Relaxed point defects in PNb9O25 (I-4)

Each is one defect in a periodic cell, named by the atoms that it adds and removes. Nearby atoms may have rearranged, and its site needn't be the most stable one. Unless it was free, the lattice is the bulk crystal's, which may come from another functional.

One interstitial P atom (Nb27O75P4, charge +5), relaxed in r2SCAN:
106
Lattice="0 0 -11.4702 7.8355 -7.8355 -5.7351 -7.8355 -7.8355 -5.7351" pbc="T T T"
Nb -1.712 -12.281 -19.156
O 0.112 -11.29 -19.164
Nb 1.739 -10.554 -19.156
O -0.802 -13.865 -19.148
O 2.752 -12.224 -19.13
O -4.331 -10.602 -17.27
O -0.728 -8.93 -17.295
O -1.793 -11.749 -17.228
O 2.249 -10.32 -17.198
Nb -2.608 -9.74 -17.181
Nb 4.393 -9.549 -17.198
O 5.986 -8.661 -17.221
O -3.401 -8.026 -17.17
O 0.121 -11.308 -15.353
O -0.822 -13.879 -15.251
Nb -1.702 -12.285 -15.275
Nb 1.755 -10.578 -15.326
O -2.403 -10.123 -15.304
O 3.867 -9.644 -15.277
O -3.853 -6.078 -15.3
O 2.392 -5.582 -15.314
O 2.783 -12.221 -15.169
O 1.116 -8.621 -15.189
O -1.011 -7.183 -15.194
Nb -1.672 -5.365 -15.216
P 0.077 -7.92 -14.329
O 5.996 -8.653 -13.58
Nb 4.321 -9.27 -13.48
O -0.683 -8.941 -13.494
O 0.758 -6.825 -13.512
O 4.352 -5.15 -13.468
O -1.775 -11.713 -13.396
O -4.366 -10.526 -13.412
Nb -2.635 -9.589 -13.357
O -3.323 -7.918 -13.374
Nb -7.796 -7.83 -13.374
Nb -4.406 -6.142 -13.369
O -2.264 -5.258 -13.403
O 1.779 -3.953 -13.409
O 2.254 -10.273 -13.331
O -5.992 -7.061 -13.276
Nb 2.609 -5.947 -13.348
O 3.384 -7.679 -13.123
O -0.903 -13.864 -11.466
Nb -1.79 -12.248 -11.482
O 0.2 -11.397 -11.486
Nb 1.653 -10.393 -11.492
O -2.38 -10.085 -11.489
O 4.024 -9.848 -11.457
O 7.557 -7.952 -11.473
O -3.836 -6.039 -11.462
O 2.351 -5.519 -11.495
Nb -1.744 -5.113 -11.488
O -0.137 -4.332 -11.5
Nb 1.706 -3.348 -11.487
O 0.909 -1.73 -11.469
O 3.154 -12.093 -11.44
O 0.991 -8.552 -11.373
O -1.064 -7.033 -11.352
O -2.776 -3.463 -11.413
P -0.039 -7.787 -10.499
O 3.365 -7.677 -9.777
O -0.751 -8.848 -9.664
O -6.006 -7.026 -9.702
O 0.725 -6.772 -9.654
O -1.795 -11.71 -9.585
O -4.377 -10.538 -9.644
O 2.254 -10.268 -9.577
Nb -7.782 -7.836 -9.578
Nb -4.396 -6.147 -9.572
O 4.347 -5.125 -9.606
O 1.782 -3.946 -9.573
O 0.034 -0.08 -9.558
Nb -2.647 -9.593 -9.532
O -3.382 -7.938 -9.485
Nb 2.611 -5.939 -9.546
O -2.258 -5.297 -9.529
Nb 4.328 -9.26 -9.44
O 5.991 -8.623 -9.35
O -2.4 -10.123 -7.676
O 2.392 -5.597 -7.669
Nb -1.682 -5.314 -7.731
O -0.145 -4.433 -7.732
O 3.872 -9.652 -7.641
O -3.856 -6.075 -7.611
Nb 1.736 -3.392 -7.633
O 0.778 -1.847 -7.584
O 1.056 -8.603 -7.534
O -1.071 -7.139 -7.47
O -2.7 -3.409 -7.17
P 0.032 -7.902 -6.656
O 0.711 -6.81 -5.831
O 4.312 -5.088 -5.804
O 1.716 -3.999 -5.757
Nb 7.755 -7.79 -5.741
O 3.39 -7.732 -5.704
O -6.117 -6.815 -5.732
Nb -4.38 -6.398 -5.737
Nb 2.624 -6.094 -5.706
O -2.382 -5.153 -5.712
P -3.253 -3.62 -5.707
O -2.707 -3.396 -4.253
Nb 1.732 -3.403 -3.87
O 0.764 -1.856 -3.889
O -0.156 -4.45 -3.771
O 0.059 -0.075 -1.919

O in place of one Nb atom (Nb26O76P3, charge +1), loosely relaxed in r2SCAN:
105
Lattice="0 0 -11.4702 7.8355 -7.8355 -5.7351 -7.8355 -7.8355 -5.7351" pbc="T T T"
Nb 0.008 -15.579 -22.769
Nb -1.495 -12.172 -19.161
O 0.21 -11.26 -19.227
O -0.796 -13.863 -19.123
O 2.741 -12.179 -19.13
O -4.401 -10.63 -17.365
O -1.787 -11.753 -17.278
O -0.827 -8.87 -17.261
O 2.247 -10.291 -17.204
Nb -2.761 -9.607 -17.228
Nb 4.39 -9.425 -17.15
O -3.536 -8.003 -17.182
O 5.979 -8.487 -17.091
O 3.27 -7.705 -17.104
O 0.071 -11.217 -15.412
Nb 1.777 -10.6 -15.408
O -0.8 -13.852 -15.289
Nb -1.709 -12.255 -15.336
O -2.521 -10.122 -15.345
O 3.755 -9.628 -15.226
O -7.502 -7.831 -15.237
O -3.839 -6.104 -15.223
O 2.24 -5.667 -15.248
O 2.666 -12.25 -15.133
O 1.118 -8.639 -15.025
O -0.809 -6.999 -14.904
P -0.001 -8.055 -14.203
O 6.101 -8.61 -13.766
O 4.462 -5.03 -13.585
O -0.804 -9.109 -13.5
O -1.809 -11.779 -13.409
O -4.439 -10.646 -13.393
Nb -2.805 -9.658 -13.408
Nb 4.544 -9.464 -13.398
O 3.482 -7.673 -13.359
Nb 2.896 -5.954 -13.367
O 1.758 -3.981 -13.411
O -3.436 -7.98 -13.32
Nb -4.413 -6.076 -13.333
O -2.303 -5.347 -13.319
O 2.287 -10.287 -13.23
Nb -7.788 -7.834 -13.21
O -6.005 -7.02 -13.158
O 0.755 -7.203 -12.986
O 0.653 -11.575 -12.509
O 1.638 -10.892 -12.152
O 0.957 -8.139 -11.852
Nb -1.928 -12.298 -11.502
O -2.424 -10.176 -11.536
O 4.403 -9.342 -11.476
O 2.468 -5.563 -11.506
O -0.139 -4.432 -11.525
Nb 1.643 -3.407 -11.484
O 0.789 -1.792 -11.463
O -0.85 -13.79 -11.437
O 3.109 -12.048 -11.422
O 7.631 -7.96 -11.399
O -3.903 -5.967 -11.415
Nb -1.848 -5.043 -11.446
O -1.233 -7.013 -11.345
O -2.725 -3.344 -11.329
P -0.095 -7.703 -10.643
O -0.578 -8.967 -9.978
O 0.736 -6.8 -9.755
O -1.653 -11.675 -9.652
O -6.025 -7.084 -9.662
O -4.324 -10.575 -9.623
Nb -2.61 -9.624 -9.593
Nb 4.345 -9.59 -9.623
O -3.341 -7.974 -9.588
O 4.357 -5.075 -9.624
O 1.749 -3.943 -9.581
O 2.373 -10.101 -9.546
O 3.454 -7.671 -9.515
Nb -4.455 -6.219 -9.519
Nb 2.676 -6.063 -9.549
O -2.274 -5.374 -9.515
Nb 7.698 -7.884 -9.35
O 5.976 -8.644 -9.161
Nb 1.865 -10.395 -7.788
O -2.341 -10.055 -7.723
O 2.39 -5.625 -7.651
O -0.134 -4.523 -7.665
Nb 1.603 -3.485 -7.652
O -7.577 -7.807 -7.555
O -1.13 -7.163 -7.603
O -3.877 -6.099 -7.627
Nb -1.834 -5.182 -7.645
O -2.674 -3.436 -7.583
O 0.752 -1.876 -7.572
O 3.875 -9.573 -7.543
O 0.961 -8.594 -7.515
P -0.124 -7.876 -6.71
O 0.591 -6.803 -5.855
O -6.108 -6.687 -5.709
Nb 2.432 -6.112 -5.683
Nb -4.414 -6.004 -5.674
O -2.193 -5.492 -5.666
O 4.255 -5.182 -5.677
O 1.754 -4.005 -5.724
Nb -1.757 -5.154 -3.796
O -0.154 -4.344 -3.85
Nb 1.718 -3.395 -3.819
O 0.833 -1.813 -3.819
O -2.728 -3.47 -3.75

O in place of one Nb atom (Nb26O76P3, charge -1), loosely relaxed in r2SCAN:
105
Lattice="0 0 -11.4702 7.8355 -7.8355 -5.7351 -7.8355 -7.8355 -5.7351" pbc="T T T"
O -0.837 -13.865 -19.241
O 0.129 -11.282 -19.168
Nb -1.749 -12.251 -19.12
Nb 1.767 -10.552 -19.149
O 2.744 -12.187 -18.985
O -0.719 -8.905 -17.324
O -1.729 -11.818 -17.225
O -4.306 -10.679 -17.227
O 2.252 -10.225 -17.173
Nb 4.302 -9.608 -17.183
Nb -2.671 -9.514 -17.191
O 6.019 -8.722 -17.157
O -3.524 -8.007 -17.177
O -7.355 -7.61 -15.442
Nb -1.738 -12.253 -15.31
O 0.124 -11.284 -15.316
Nb 1.763 -10.554 -15.283
O -2.432 -10.114 -15.3
O 2.404 -5.614 -15.298
Nb -1.878 -5.288 -15.335
O -0.833 -13.86 -15.234
O 2.744 -12.194 -15.247
O 3.847 -9.59 -15.249
O -1.047 -7.146 -15.152
O 1.04 -8.624 -15.13
O -3.784 -6.017 -15.117
P -0.012 -7.888 -14.298
O 6.086 -8.635 -13.623
Nb -7.72 -7.758 -13.602
O 0.741 -6.835 -13.467
O -1.745 -11.73 -13.389
O -4.403 -10.62 -13.389
Nb -2.72 -9.654 -13.37
Nb 4.495 -9.53 -13.386
O -0.755 -8.915 -13.445
O 4.354 -5.127 -13.446
O 1.803 -3.96 -13.378
O 2.281 -10.317 -13.318
O -3.445 -8.008 -13.279
O 3.424 -7.715 -13.276
Nb -4.33 -6.124 -13.326
Nb 2.633 -6.092 -13.34
O -2.206 -5.409 -13.288
O -5.989 -7.005 -13.188
O 1.549 -13.712 -12.036
O 7.758 -7.835 -11.555
Nb -1.728 -12.251 -11.477
O 0.237 -11.326 -11.454
Nb 1.723 -10.328 -11.481
O -2.39 -10.145 -11.492
O 3.92 -9.639 -11.45
O 2.395 -5.59 -11.473
Nb -1.716 -5.167 -11.458
O -0.128 -4.292 -11.473
Nb 1.767 -3.402 -11.466
O 0.99 -1.71 -11.454
O -0.863 -13.892 -11.438
O 3.022 -12.244 -11.376
O -1.044 -7.079 -11.35
O -3.775 -6.005 -11.413
O -2.758 -3.437 -11.39
O 1.009 -8.539 -11.323
P -0.073 -7.826 -10.447
O -0.794 -8.893 -9.661
Nb -7.783 -7.789 -9.722
O -1.777 -11.717 -9.58
O -4.443 -10.632 -9.624
O 2.301 -10.365 -9.577
Nb -2.801 -9.694 -9.552
O -3.471 -8.018 -9.596
O -6.015 -6.998 -9.613
O 0.713 -6.797 -9.634
O 4.356 -5.133 -9.588
O 1.796 -3.966 -9.566
Nb 4.472 -9.563 -9.536
O 6.031 -8.612 -9.468
O 3.379 -7.737 -9.547
Nb -4.335 -6.143 -9.491
Nb 2.643 -6.093 -9.52
O -2.21 -5.401 -9.55
O -2.453 -10.123 -7.669
O -3.759 -6.05 -7.716
O 2.413 -5.602 -7.653
O -0.149 -4.424 -7.738
Nb 1.62 -3.45 -7.657
O 0.794 -1.807 -7.72
O 3.864 -9.598 -7.625
O 1.063 -8.614 -7.557
O -7.666 -7.784 -7.635
Nb -1.814 -5.24 -7.627
O -2.702 -3.443 -7.582
O -1.007 -7.119 -7.538
P 0.027 -7.875 -6.704
Nb 7.689 -7.924 -5.848
O 0.783 -6.856 -5.839
O -5.129 -5.669 -5.811
O 4.361 -5.069 -5.787
O 3.499 -7.665 -5.688
Nb 2.649 -6.075 -5.698
O -2.025 -5.386 -5.705
O 1.708 -3.985 -5.742
Nb 1.528 -3.493 -3.814
O 0.763 -1.824 -3.83
O -0.168 -4.457 -3.712
O -2.684 -3.454 -3.737

O in place of one Nb atom (Nb26O76P3, charge -3), loosely relaxed in r2SCAN:
105
Lattice="0 0 -11.4702 7.8355 -7.8355 -5.7351 -7.8355 -7.8355 -5.7351" pbc="T T T"
O -0.79 -13.843 -19.217
Nb -1.714 -12.237 -19.166
O 0.16 -11.258 -19.181
Nb 1.803 -10.514 -19.126
O 2.771 -12.18 -19.03
O -0.687 -8.884 -17.358
O -1.693 -11.808 -17.264
O -4.263 -10.683 -17.275
O 2.277 -10.205 -17.179
Nb -2.639 -9.51 -17.24
Nb 4.467 -9.514 -17.181
O 6.06 -8.616 -17.217
O -3.467 -7.998 -17.236
Nb -7.738 -7.791 -17.016
Nb -1.72 -12.235 -15.35
O 2.787 -12.182 -15.295
O 0.169 -11.293 -15.337
Nb 1.801 -10.521 -15.307
O -2.394 -10.106 -15.347
O 3.907 -9.568 -15.263
O 2.417 -5.605 -15.314
O -0.825 -13.849 -15.223
O -1.019 -7.108 -15.192
O -3.733 -6.035 -15.177
O 1.036 -8.618 -15.14
P -0.017 -7.869 -14.317
O -4.398 -10.643 -13.462
O -0.791 -8.875 -13.479
O 0.748 -6.815 -13.494
O 4.394 -5.145 -13.47
O -1.775 -11.725 -13.438
Nb -2.76 -9.663 -13.415
Nb 4.451 -9.549 -13.35
Nb -4.32 -6.11 -13.406
Nb 2.646 -6.088 -13.366
O 1.844 -3.957 -13.399
O 2.289 -10.322 -13.343
O 6.004 -8.616 -13.301
O -3.495 -8.015 -13.344
O 3.4 -7.72 -13.32
O -6.021 -6.975 -13.35
O -2.203 -5.414 -13.321
Nb -7.763 -7.774 -13.23
O 1.903 -13.33 -11.962
O 0.121 -11.236 -11.578
O -0.908 -13.881 -11.461
Nb -1.691 -12.236 -11.525
Nb 1.765 -10.484 -11.468
O -2.434 -10.116 -11.53
O -3.79 -6.033 -11.469
O 2.427 -5.599 -11.499
Nb -1.696 -5.137 -11.504
O -0.077 -4.31 -11.528
Nb 1.798 -3.396 -11.483
O 1.045 -1.714 -11.461
O 3.891 -9.658 -11.434
O 7.732 -7.865 -11.393
O -0.991 -7.06 -11.391
O -2.697 -3.426 -11.417
O 1.032 -8.596 -11.333
O 2.533 -12.324 -11.167
P -0.029 -7.845 -10.505
O -0.804 -8.865 -9.692
O 0.751 -6.811 -9.672
O -1.755 -11.72 -9.622
O -4.409 -10.655 -9.637
Nb -2.78 -9.677 -9.597
O -3.503 -8.023 -9.626
O 3.441 -7.698 -9.565
O -6.011 -6.961 -9.572
O -2.191 -5.415 -9.615
O 4.379 -5.113 -9.643
O 1.828 -3.952 -9.596
O 2.295 -10.251 -9.532
Nb 4.469 -9.549 -9.521
O 6.045 -8.637 -9.451
Nb -4.304 -6.11 -9.529
Nb 2.649 -6.084 -9.549
O -0.073 -0.253 -9.464
Nb -7.741 -7.766 -9.397
O -0.146 -4.396 -7.851
O -3.706 -6.049 -7.76
O -2.412 -10.119 -7.71
O 2.424 -5.602 -7.681
Nb -1.848 -5.237 -7.662
Nb 1.579 -3.477 -7.661
O 3.905 -9.578 -7.615
O 1.097 -8.572 -7.569
O -0.974 -7.088 -7.567
O -2.697 -3.457 -7.625
O -7.738 -7.864 -7.545
O 0.859 -1.802 -7.532
P 0.056 -7.837 -6.721
O 0.793 -6.813 -5.855
O 4.343 -5.033 -5.818
O 1.698 -3.997 -5.757
O 3.481 -7.667 -5.698
Nb 2.692 -6.05 -5.719
O -1.933 -5.321 -5.744
O -6.187 -6.6 -5.353
Nb -1.877 -5.261 -3.893
O -2.706 -3.46 -3.769
Nb 1.549 -3.489 -3.822
O 0.84 -1.798 -3.821
O -0.161 -4.412 -3.692

O in place of one Nb atom (Nb26O76P3, charge -5), loosely relaxed in r2SCAN:
105
Lattice="0 0 -11.4702 7.8355 -7.8355 -5.7351 -7.8355 -7.8355 -5.7351" pbc="T T T"
O -0.831 -13.827 -19.205
Nb -1.75 -12.246 -19.153
O 0.135 -11.28 -19.184
Nb 1.77 -10.512 -19.117
O 2.758 -12.187 -19.009
O -0.726 -8.901 -17.36
O -4.303 -10.683 -17.252
O -1.718 -11.811 -17.243
O 2.181 -10.224 -17.173
Nb -2.672 -9.537 -17.221
Nb 4.482 -9.539 -17.18
O 6.058 -8.73 -17.198
O -3.424 -7.982 -17.192
Nb -1.738 -12.249 -15.33
O 0.134 -11.272 -15.299
Nb 1.753 -10.469 -15.294
O -2.45 -10.127 -15.329
O 3.823 -9.523 -15.283
O 2.355 -5.607 -15.318
O -0.826 -13.832 -15.228
O 2.75 -12.175 -15.246
O -1.084 -7.034 -15.198
O -3.781 -6.096 -15.16
O 0.949 -8.592 -15.141
P -0.113 -7.829 -14.321
O -0.888 -8.839 -13.502
O 0.695 -6.807 -13.488
O 4.35 -5.15 -13.467
O -1.774 -11.717 -13.41
O -4.481 -10.665 -13.416
Nb -2.878 -9.715 -13.396
Nb 4.423 -9.504 -13.388
O 5.971 -8.57 -13.385
Nb -7.769 -7.798 -13.396
Nb 2.591 -6.075 -13.369
O 1.833 -3.958 -13.383
O 2.262 -10.261 -13.35
O -3.577 -8.039 -13.311
O 3.355 -7.703 -13.331
O -6.04 -6.946 -13.317
Nb -4.332 -6.116 -13.346
O -2.241 -5.444 -13.299
O -1.001 -13.925 -11.503
Nb -1.713 -12.259 -11.509
O 0.271 -11.508 -11.482
Nb 1.876 -10.643 -11.463
O -2.431 -10.133 -11.518
O 7.672 -7.782 -11.471
O 2.409 -5.619 -11.494
O -0.112 -4.37 -11.472
Nb 1.749 -3.407 -11.484
O 0.984 -1.759 -11.463
O 3.084 -12.178 -11.439
O 3.958 -9.623 -11.438
O 1.007 -8.747 -11.357
O -0.993 -7.124 -11.37
O -3.82 -6.084 -11.429
Nb -1.735 -5.193 -11.439
O -2.763 -3.495 -11.403
P -0.032 -7.961 -10.526
O -0.827 -8.935 -9.683
O 0.778 -6.921 -9.709
O -1.791 -11.74 -9.613
O -4.475 -10.666 -9.638
Nb -2.87 -9.711 -9.59
O -3.54 -8.031 -9.59
Nb -7.74 -7.794 -9.551
O -6.013 -6.953 -9.598
O 4.359 -5.137 -9.61
O 1.821 -3.98 -9.595
O 2.283 -10.29 -9.522
Nb 4.444 -9.507 -9.502
O 6.009 -8.61 -9.542
O 3.423 -7.696 -9.535
Nb -4.319 -6.082 -9.508
Nb 2.608 -6.087 -9.549
O -2.246 -5.44 -9.539
O -0.045 -0.059 -9.541
O -0.26 -4.382 -7.944
O -2.698 -3.39 -7.823
O -2.46 -10.131 -7.696
O -3.767 -6.129 -7.69
O 2.361 -5.611 -7.68
Nb 1.383 -3.567 -7.682
O 3.84 -9.537 -7.599
O 1.013 -8.599 -7.606
O 0.794 -1.809 -7.58
O -1.048 -7.069 -7.54
Nb -2.081 -5.212 -7.418
P -0.006 -7.845 -6.74
O 0.81 -6.888 -5.872
O 4.297 -5.01 -5.815
O 1.569 -4.043 -5.756
Nb -7.55 -7.677 -5.74
O 3.489 -7.652 -5.699
O -6.096 -6.739 -5.733
Nb 2.664 -6.06 -5.724
O -1.211 -5.201 -5.699
O -3.348 -4.56 -5.696
Nb -2.073 -5.204 -3.979
O 0.817 -1.801 -3.928
Nb 1.394 -3.562 -3.824
O -0.255 -4.35 -3.512
O -2.699 -3.406 -3.547
O -0.03 -0.078 -1.936

O in place of one Nb atom (Nb26O76P3, charge -2, atomic moments summing to 0.9 μB), loosely relaxed in r2SCAN:
105
Lattice="0 0 -11.4702 7.8355 -7.8355 -5.7351 -7.8355 -7.8355 -5.7351" pbc="T T T"
O -0.785 -13.831 -19.194
O 0.139 -11.254 -19.186
Nb 1.782 -10.524 -19.151
Nb -1.732 -12.234 -19.15
O 2.749 -12.186 -19.028
O -1.715 -11.793 -17.252
O -4.286 -10.661 -17.26
O -0.697 -8.892 -17.348
O 6.046 -8.651 -17.274
O 2.277 -10.21 -17.187
Nb 4.385 -9.573 -17.187
Nb -2.648 -9.498 -17.227
O -3.474 -7.978 -17.23
Nb 7.777 -7.864 -17.102
Nb -1.731 -12.231 -15.344
O 2.759 -12.182 -15.293
O 0.145 -11.275 -15.336
Nb 1.784 -10.53 -15.308
O -2.421 -10.097 -15.334
O 3.878 -9.573 -15.271
O 2.417 -5.613 -15.314
O -0.829 -13.844 -15.233
O -1.029 -7.12 -15.191
O -3.733 -6.048 -15.153
O 1.044 -8.612 -15.141
P -0.014 -7.87 -14.32
O -0.776 -8.887 -13.477
O 0.739 -6.816 -13.488
O 4.386 -5.153 -13.465
O -1.76 -11.719 -13.425
O -4.402 -10.629 -13.432
Nb -2.739 -9.652 -13.4
Nb 4.464 -9.542 -13.365
O 6.016 -8.602 -13.424
Nb -4.322 -6.109 -13.38
Nb 2.637 -6.091 -13.359
O 1.836 -3.957 -13.396
O 2.286 -10.329 -13.337
O -3.471 -8.008 -13.301
O 3.388 -7.727 -13.296
O -6.004 -7 -13.291
O -2.197 -5.392 -13.319
Nb -7.76 -7.76 -13.25
O 1.921 -13.361 -11.846
O -0.835 -13.858 -11.468
Nb -1.718 -12.237 -11.513
O 0.176 -11.273 -11.532
Nb 1.764 -10.432 -11.479
O -2.407 -10.134 -11.521
O -3.762 -5.997 -11.466
O 2.411 -5.583 -11.494
Nb -1.689 -5.173 -11.502
O -0.101 -4.29 -11.514
Nb 1.787 -3.389 -11.485
O 1.023 -1.692 -11.482
O 3.924 -9.67 -11.439
O 7.693 -7.892 -11.41
O -1.002 -7.078 -11.384
O -2.705 -3.422 -11.404
O 1.033 -8.591 -11.347
O 2.663 -12.376 -11.241
P -0.034 -7.855 -10.493
O -0.792 -8.889 -9.692
O -6.001 -6.972 -9.711
O 0.745 -6.822 -9.668
O -1.765 -11.724 -9.61
O -4.423 -10.642 -9.648
O 2.294 -10.286 -9.554
Nb -2.796 -9.685 -9.586
O -3.485 -8.014 -9.626
O 3.431 -7.708 -9.58
O -2.201 -5.414 -9.598
O 4.369 -5.113 -9.631
O 1.811 -3.95 -9.591
Nb 4.489 -9.54 -9.516
Nb -4.304 -6.114 -9.526
Nb 2.65 -6.085 -9.544
O 0.069 -0.086 -9.523
O 6.057 -8.62 -9.351
Nb -7.722 -7.751 -9.433
O -3.757 -6.032 -7.756
O -0.142 -4.431 -7.803
O -2.436 -10.116 -7.701
O 2.429 -5.606 -7.677
Nb -1.828 -5.234 -7.665
Nb 1.604 -3.458 -7.662
O 3.875 -9.596 -7.625
O 1.082 -8.583 -7.571
O -7.512 -7.708 -7.563
O -1.002 -7.11 -7.563
O -2.689 -3.447 -7.642
O 0.808 -1.814 -7.594
P 0.038 -7.852 -6.725
O 0.782 -6.825 -5.861
O 4.364 -5.069 -5.815
O 1.711 -3.993 -5.756
O 3.489 -7.668 -5.705
Nb 2.665 -6.068 -5.715
O -1.996 -5.34 -5.744
O -6.037 -6.57 -5.289
Nb -1.885 -5.27 -3.905
O -2.696 -3.453 -3.765
Nb 1.53 -3.49 -3.823
O 0.805 -1.806 -3.795
O -0.16 -4.432 -3.717

O in place of one Nb atom (Nb26O76P3, charge -4, atomic moments summing to 0.9 μB), loosely relaxed in r2SCAN:
105
Lattice="0 0 -11.4702 7.8355 -7.8355 -5.7351 -7.8355 -7.8355 -5.7351" pbc="T T T"
O -0.807 -13.821 -19.205
Nb -1.745 -12.245 -19.152
O 0.138 -11.272 -19.177
Nb 1.778 -10.528 -19.119
O 2.765 -12.199 -19.05
O -0.706 -8.914 -17.369
O -4.286 -10.668 -17.252
O -1.719 -11.807 -17.244
O 2.193 -10.25 -17.176
Nb -2.656 -9.525 -17.219
Nb 4.487 -9.508 -17.181
O 6.064 -8.717 -17.188
O -3.395 -7.962 -17.191
Nb -1.731 -12.245 -15.333
O 0.142 -11.283 -15.311
Nb 1.763 -10.492 -15.305
O -2.444 -10.121 -15.323
O 3.849 -9.551 -15.268
O 2.357 -5.616 -15.313
O -0.819 -13.831 -15.235
O 2.761 -12.185 -15.21
O -1.047 -7.061 -15.177
O -3.747 -6.123 -15.152
O 0.983 -8.606 -15.138
P -0.077 -7.86 -14.302
O -0.846 -8.874 -13.482
O 0.722 -6.834 -13.463
O 4.368 -5.167 -13.474
O -1.772 -11.722 -13.409
O -4.471 -10.655 -13.399
Nb -2.856 -9.715 -13.39
Nb 4.423 -9.509 -13.38
O 5.969 -8.573 -13.386
Nb -7.774 -7.792 -13.394
Nb 2.605 -6.075 -13.36
O 1.861 -3.952 -13.387
O 2.247 -10.254 -13.341
O -3.539 -8.036 -13.279
O 3.367 -7.711 -13.295
O -6.024 -6.976 -13.311
Nb -4.334 -6.136 -13.346
O -2.238 -5.437 -13.291
O -0.955 -13.9 -11.496
Nb -1.732 -12.262 -11.507
O 0.252 -11.431 -11.481
Nb 1.763 -10.455 -11.468
O -2.412 -10.14 -11.514
O 7.681 -7.793 -11.472
O 2.417 -5.604 -11.491
Nb -1.729 -5.131 -11.453
O -0.095 -4.343 -11.49
Nb 1.769 -3.388 -11.486
O 1.001 -1.74 -11.476
O 2.894 -12.248 -11.449
O 3.895 -9.676 -11.442
O 0.964 -8.654 -11.352
O -1.038 -7.081 -11.369
O -3.834 -6.045 -11.433
O -2.764 -3.476 -11.402
P -0.086 -7.88 -10.491
O -4.472 -10.671 -9.655
O -0.837 -8.899 -9.671
O 0.748 -6.858 -9.696
O -1.784 -11.731 -9.61
Nb -2.869 -9.715 -9.591
O 5.99 -8.603 -9.558
O -3.546 -8.037 -9.626
O 3.393 -7.709 -9.573
O -6.021 -6.963 -9.594
O -2.238 -5.429 -9.563
O 4.369 -5.149 -9.603
O 1.845 -3.959 -9.593
O 2.266 -10.281 -9.537
Nb 4.434 -9.515 -9.513
Nb -7.757 -7.793 -9.544
Nb -4.331 -6.105 -9.524
Nb 2.623 -6.073 -9.547
O -0.011 -0.046 -9.547
O -0.223 -4.413 -7.973
O -2.466 -10.128 -7.702
O -3.722 -6.156 -7.721
O 2.374 -5.614 -7.675
Nb 1.414 -3.549 -7.678
O -2.682 -3.417 -7.698
O 3.867 -9.554 -7.614
O 1.051 -8.597 -7.6
O -1.014 -7.087 -7.559
O 0.772 -1.823 -7.582
Nb -2.012 -5.248 -7.526
P 0.018 -7.858 -6.742
O 0.801 -6.882 -5.862
O -6.034 -6.748 -5.757
O 4.299 -5.021 -5.807
O 1.562 -4.046 -5.753
Nb -7.521 -7.663 -5.739
O 3.475 -7.662 -5.693
Nb 2.649 -6.064 -5.716
O -1.416 -5.246 -5.704
O -3.676 -4.682 -5.704
Nb -2.013 -5.243 -3.91
O 0.797 -1.813 -3.914
Nb 1.416 -3.548 -3.821
O -2.697 -3.429 -3.661
O -0.231 -4.382 -3.492
O -0.036 -0.065 -1.929

O in place of one P atom (Nb27O76P2, charge +1), loosely relaxed in r2SCAN:
105
Lattice="0 0 -11.4702 7.8355 -7.8355 -5.7351 -7.8355 -7.8355 -5.7351" pbc="T T T"
O -0.841 -13.877 -19.19
Nb -1.732 -12.264 -19.169
O 2.773 -12.171 -19.1
O 0.154 -11.294 -19.145
Nb 1.749 -10.48 -19.133
O -4.387 -10.52 -17.315
O -0.738 -8.875 -17.327
O -1.767 -11.724 -17.241
O 2.281 -10.261 -17.177
Nb -2.611 -9.687 -17.199
Nb 4.405 -9.538 -17.186
O 5.96 -8.549 -17.214
O -3.346 -8.011 -17.154
O 0.178 -11.265 -15.353
O -0.869 -13.889 -15.275
Nb -1.635 -12.221 -15.292
Nb 1.794 -10.455 -15.287
O -2.399 -10.103 -15.324
O 3.887 -9.603 -15.26
O -3.888 -6.08 -15.27
O 2.398 -5.622 -15.31
O 2.78 -12.153 -15.15
O 1.043 -8.565 -15.194
O -1.028 -7.072 -15.173
P -0.006 -7.842 -14.337
O -4.35 -10.604 -13.456
O -0.749 -8.899 -13.518
Nb 7.833 -7.835 -13.535
O 4.36 -5.084 -13.484
O -1.708 -11.692 -13.397
Nb -2.678 -9.592 -13.364
O 6.015 -8.653 -13.391
O -3.462 -7.974 -13.37
O -6.043 -6.967 -13.375
O 0.74 -6.848 -13.436
O 1.729 -3.988 -13.403
O 2.229 -10.177 -13.314
Nb 4.416 -9.55 -13.349
O 3.439 -7.691 -13.3
Nb -4.427 -6.102 -13.347
Nb 2.638 -6.082 -13.343
O -2.264 -5.425 -13.333
O -0.683 -13.8 -11.497
Nb -1.682 -12.229 -11.488
O 0.122 -11.11 -11.473
Nb 1.886 -10.702 -11.45
O -2.491 -10.111 -11.493
O 2.537 -5.523 -11.487
O -0.077 -4.597 -11.475
Nb 1.703 -3.42 -11.486
O 0.686 -1.91 -11.509
O 2.663 -12.345 -11.432
O 3.851 -9.621 -11.429
O -3.908 -6.032 -11.427
Nb -1.77 -5.174 -11.45
O -2.63 -3.433 -11.408
O -1.493 -7.315 -11.327
O -0.599 -8.307 -11.02
O 1.044 -7.633 -10.753
O -0.855 -8.82 -9.769
Nb -7.83 -7.832 -9.706
O 0.873 -6.795 -9.722
O -1.749 -11.713 -9.596
O -4.377 -10.716 -9.589
O 2.229 -10.192 -9.554
O 6.057 -8.714 -9.553
O -6.085 -6.895 -9.568
O 4.409 -4.968 -9.564
O 1.784 -3.935 -9.582
O 0.093 -0.128 -9.625
Nb -2.818 -9.638 -9.545
Nb 4.417 -9.531 -9.527
O -3.609 -8.017 -9.479
O 3.542 -7.648 -9.537
Nb -4.434 -6.095 -9.522
Nb 2.788 -5.998 -9.531
O -2.279 -5.411 -9.515
O -2.369 -10.095 -7.702
O 2.435 -5.576 -7.668
O -0.132 -4.421 -7.693
Nb 1.716 -3.423 -7.658
O 3.883 -9.601 -7.617
O 1.019 -8.594 -7.569
O -1.042 -7.09 -7.554
O -3.883 -6.09 -7.601
Nb -1.759 -5.183 -7.646
O 0.833 -1.827 -7.625
O -2.758 -3.471 -7.545
P -0.001 -7.835 -6.712
Nb 7.796 -7.831 -5.882
O 0.759 -6.801 -5.878
O 4.43 -5.148 -5.799
O 1.783 -3.985 -5.753
O 0.035 -0.056 -5.796
O 3.406 -7.718 -5.696
O -5.966 -7.172 -5.741
Nb -4.355 -6.332 -5.713
Nb 2.667 -6.075 -5.711
O -2.261 -5.435 -5.701
O -0.177 -4.394 -3.857
O 0.89 -1.806 -3.865
Nb -1.811 -5.179 -3.824
O -2.795 -3.484 -3.767
Nb 1.634 -3.467 -3.834
O 0.085 -0.109 -1.965
